Relaxed surfaces of NiVCuO4 (Cmcm)

Miller indices refer to the conventional cell with roughly a = 5.7 Å, b = 8.6 Å, c = 6.1 Å. A slab's termination, or an adsorbate's site, needn't be the most stable one. Unless it was free, the lattice is the bulk crystal's, which may come from another functional.

A (010) slab with CO added as an adsorbate (1 C, 4 Cu, 4 Ni, 17 O and 4 V atoms), relaxed in r2SCAN+rVV10 with the first 18 atoms held:
30
Lattice="5.6301 0 0 0 6.105 0 0 0 23.3715" pbc="T T F"
O 0 0.218 5.998
O 0 2.835 5.997
Cu 0 4.579 6.142
V 0 1.527 7.01
O 1.49 1.527 8.074
O 4.14 1.527 8.074
Ni 2.815 0.017 8.43
Ni 2.815 3.037 8.431
O 1.468 4.579 8.453
O 4.163 4.579 8.453
V 0 4.579 9.435
Cu 0 1.526 9.57
O 2.815 0.173 10.398
O 2.815 2.879 10.398
O 0 3.226 10.473
O 0 5.932 10.474
Cu 2.815 4.579 11.302
V 2.815 1.526 11.437
Ni 0 0.006 12.418
O 1.359 1.508 12.419
O 4.271 1.508 12.42
Ni 0.001 3.059 12.592
O 1.336 4.638 12.785
O 4.297 4.637 12.783
V 2.817 4.621 13.834
Cu 2.819 1.464 14.634
C 0.002 2.905 14.593
O 2.816 3.223 14.721
O 2.82 5.843 14.966
O 0.002 3.006 15.715

A (010) slab with CO added as an adsorbate (1 C, 4 Cu, 4 Ni, 17 O and 4 V atoms), relaxed in r2SCAN+rVV10 with the first 18 atoms held:
30
Lattice="5.6301 0 0 0 6.105 0 0 0 23.3715" pbc="T T F"
O 0 0.218 5.998
O 0 2.835 5.997
Cu 0 4.579 6.142
V 0 1.527 7.01
O 1.49 1.527 8.074
O 4.14 1.527 8.074
Ni 2.815 0.017 8.43
Ni 2.815 3.037 8.431
O 1.468 4.579 8.453
O 4.163 4.579 8.453
V 0 4.579 9.435
Cu 0 1.526 9.57
O 2.815 0.173 10.398
O 2.815 2.879 10.398
O 0 3.226 10.473
O 0 5.932 10.474
Cu 2.815 4.579 11.302
V 2.815 1.526 11.437
O 4.284 1.526 12.38
Ni 5.595 3.072 12.444
Ni 5.595 6.086 12.444
O 1.348 1.526 12.461
O 1.286 4.579 12.74
O 4.273 4.579 12.801
V 2.745 4.579 13.834
Cu 1.595 1.526 14.612
O 2.672 3.176 14.715
O 2.672 5.983 14.715
C 0.058 1.532 15.535
O 4.814 1.537 16.256

A (010) slab with CO added as an adsorbate (1 C, 4 Cu, 4 Ni, 17 O and 4 V atoms), relaxed in r2SCAN+rVV10 with the first 18 atoms held:
30
Lattice="5.6301 0 0 0 6.105 0 0 0 23.3715" pbc="T T F"
O 0 0.218 5.998
O 0 2.835 5.997
Cu 0 4.579 6.142
V 0 1.527 7.01
O 1.49 1.527 8.074
O 4.14 1.527 8.074
Ni 2.815 0.017 8.43
Ni 2.815 3.037 8.431
O 1.468 4.579 8.453
O 4.163 4.579 8.453
V 0 4.579 9.435
Cu 0 1.526 9.57
O 2.815 0.173 10.398
O 2.815 2.879 10.398
O 0 3.226 10.473
O 0 5.932 10.474
Cu 2.815 4.579 11.302
V 2.815 1.526 11.437
O 1.368 1.528 12.418
O 4.294 1.555 12.399
Ni 0.049 3.067 12.424
Ni 0.043 6.095 12.592
O 4.339 4.539 12.776
O 1.381 4.52 12.856
V 2.902 4.39 13.869
Cu 3.686 1.207 14.448
C 5.515 0.426 14.635
O 3.026 2.946 14.683
O 2.974 5.658 14.944
O 0.374 0.337 15.665

A (010) slab (4 Cu, 4 Ni, 16 O and 4 V atoms), relaxed in r2SCAN+rVV10 with the first 18 atoms held:
28
Lattice="5.6301 0 0 0 6.105 0 0 0 23.3715" pbc="T T F"
O 0 0.218 5.998
O 0 2.835 5.997
Cu 0 4.579 6.142
V 0 1.527 7.01
O 1.49 1.527 8.074
O 4.14 1.527 8.074
Ni 2.815 0.017 8.43
Ni 2.815 3.037 8.431
O 1.468 4.579 8.453
O 4.163 4.579 8.453
V 0 4.579 9.435
Cu 0 1.526 9.57
O 2.815 0.173 10.398
O 2.815 2.879 10.398
O 0 3.226 10.473
O 0 5.932 10.474
Cu 2.815 4.579 11.302
V 2.815 1.526 11.437
O 1.348 1.525 12.418
O 4.283 1.524 12.418
Ni 0 3.068 12.441
Ni 0 6.089 12.441
O 1.326 4.58 12.799
O 4.305 4.579 12.798
V 2.816 4.564 13.862
Cu 2.818 1.482 14.732
O 2.816 3.229 14.837
O 2.816 5.846 14.911

A (010) slab (4 Cu, 4 Ni, 16 O and 4 V atoms), relaxed in HSE06+D4 with the first 18 atoms held:
28
Lattice="5.6301 0 0 0 6.105 0 0 0 23.3715" pbc="T T F"
O 0 0.218 5.998
O 0 2.835 5.997
Cu 0 4.579 6.142
V 0 1.527 7.01
O 1.49 1.527 8.074
O 4.14 1.527 8.074
Ni 2.815 0.017 8.43
Ni 2.815 3.037 8.431
O 1.468 4.579 8.453
O 4.163 4.579 8.453
V 0 4.579 9.435
Cu 0 1.526 9.57
O 2.815 0.173 10.398
O 2.815 2.879 10.398
O 0 3.226 10.473
O 0 5.932 10.474
Cu 2.815 4.579 11.302
V 2.815 1.526 11.437
O 1.368 1.526 12.404
O 4.262 1.526 12.404
Ni 0 3.077 12.454
Ni 0 6.08 12.455
O 1.335 4.578 12.873
O 4.295 4.578 12.873
V 2.815 4.578 13.91
Cu 2.815 1.526 14.859
O 2.815 3.292 14.913
O 2.815 5.866 14.912

A (010) slab with CO added as an adsorbate (1 C, 4 Cu, 4 Ni, 17 O and 4 V atoms), relaxed in HSE06+D4 with the first 18 atoms held:
30
Lattice="5.6301 0 0 0 6.105 0 0 0 23.3715" pbc="T T F"
O 0 0.218 5.998
O 0 2.835 5.997
Cu 0 4.579 6.142
V 0 1.527 7.01
O 1.49 1.527 8.074
O 4.14 1.527 8.074
Ni 2.815 0.017 8.43
Ni 2.815 3.037 8.431
O 1.468 4.579 8.453
O 4.163 4.579 8.453
V 0 4.579 9.435
Cu 0 1.526 9.57
O 2.815 0.173 10.398
O 2.815 2.879 10.398
O 0 3.226 10.473
O 0 5.932 10.474
Cu 2.815 4.579 11.302
V 2.815 1.526 11.437
O 4.264 1.526 12.369
O 1.375 1.527 12.455
Ni 5.606 3.084 12.453
Ni 5.606 6.074 12.453
O 1.312 4.579 12.831
O 4.284 4.579 12.844
V 2.786 4.579 13.876
Cu 1.72 1.527 14.748
O 2.766 3.209 14.772
O 2.766 5.949 14.771
C 0.152 1.528 15.673
O 4.934 1.528 16.411
